Relaxed crystal structures

Cs2ScBr5 (P4/mmm), relaxed in r2SCAN+rVV10:
{"group": "P4/mmm", "cell": {"a": 7.665, "c": 5.301}, "sites": [["Cs", "2e", 0, 0.5, 0.5], ["Sc", "1a", 0, 0, 0], ["Br", "1b", 0, 0, 0.5], ["Br", "4j", 0.2423, 0.2423, 0]]}

Cs3ScCl6 (P21/c), relaxed in r2SCAN+rVV10:
{"group": "P2_1/n", "cell": {"a": 7.569, "b": 8.281, "c": 11.22, "beta": 90.67}, "sites": [["Sc", "2a", 0, 0, 0], ["Cs", "2d", 0, 0, 0.5], ["Cs", "4e", 0.5272, 0.9288, 0.2522], ["Cl", "4e", 0.0856, 0.0291, 0.2136], ["Cl", "4e", 0.7234, 0.1555, 0.0363], ["Cl", "4e", 0.1526, 0.2599, 0.9515]]}

Cs2RbScCl6 (P21/c), relaxed in r2SCAN+rVV10:
{"group": "P2_1/n", "cell": {"a": 7.654, "b": 7.863, "c": 11.063, "beta": 90.07}, "sites": [["Sc", "2a", 0, 0, 0], ["Rb", "2d", 0, 0, 0.5], ["Cs", "4e", 0.5127, 0.9523, 0.251], ["Cl", "4e", 0.0563, 0.0074, 0.2215], ["Cl", "4e", 0.7334, 0.1767, 0.029], ["Cl", "4e", 0.1756, 0.2638, 0.9717]]}

Cs2KScBr6 (P21/c), relaxed in r2SCAN+rVV10:
{"group": "P2_1/n", "cell": {"a": 8.024, "b": 8.003, "c": 11.413, "beta": 90.13}, "sites": [["Sc", "2a", 0, 0, 0], ["K", "2d", 0, 0, 0.5], ["Cs", "4e", 0.507, 0.9652, 0.25], ["Br", "4e", 0.0475, -0.0022, 0.2294], ["Br", "4e", 0.7365, 0.1945, 0.0266], ["Br", "4e", 0.1918, 0.2668, 0.9792]]}

Cs2KScBr6 (I4/m), relaxed in r2SCAN+rVV10:
{"group": "I4/m", "cell": {"a": 7.955, "c": 11.567}, "sites": [["Sc", "2a", 0, 0, 0], ["K", "2b", 0, 0, 0.5], ["Cs", "4d", 0, 0.5, 0.25], ["Br", "4e", 0, 0, 0.2296], ["Br", "8h", 0.1822, 0.2767, 0]]}

Fr2CsScCl6 (P21/c), relaxed in r2SCAN+rVV10:
{"group": "P2_1/n", "cell": {"a": 7.659, "b": 8.248, "c": 11.39, "beta": 90.14}, "sites": [["Sc", "2a", 0, 0, 0], ["Cs", "2d", 0, 0, 0.5], ["Fr", "4e", 0.5206, 0.941, 0.2521], ["Cl", "4e", 0.061, 0.0184, 0.2145], ["Cl", "4e", 0.7263, 0.1588, 0.0273], ["Cl", "4e", 0.1604, 0.2588, 0.9645]]}

CsSrScBr6 (I-4), relaxed in r2SCAN+rVV10:
{"group": "I-4", "cell": {"a": 7.716, "c": 11.362}, "sites": [["Sc", "2a", 0, 0, 0], ["Sr", "2b", 0, 0, 0.5], ["Cs", "2c", 0, 0.5, 0.25], ["Br", "4e", 0, 0, 0.2343], ["Br", "8g", 0.1696, 0.2964, -0.0122]]}
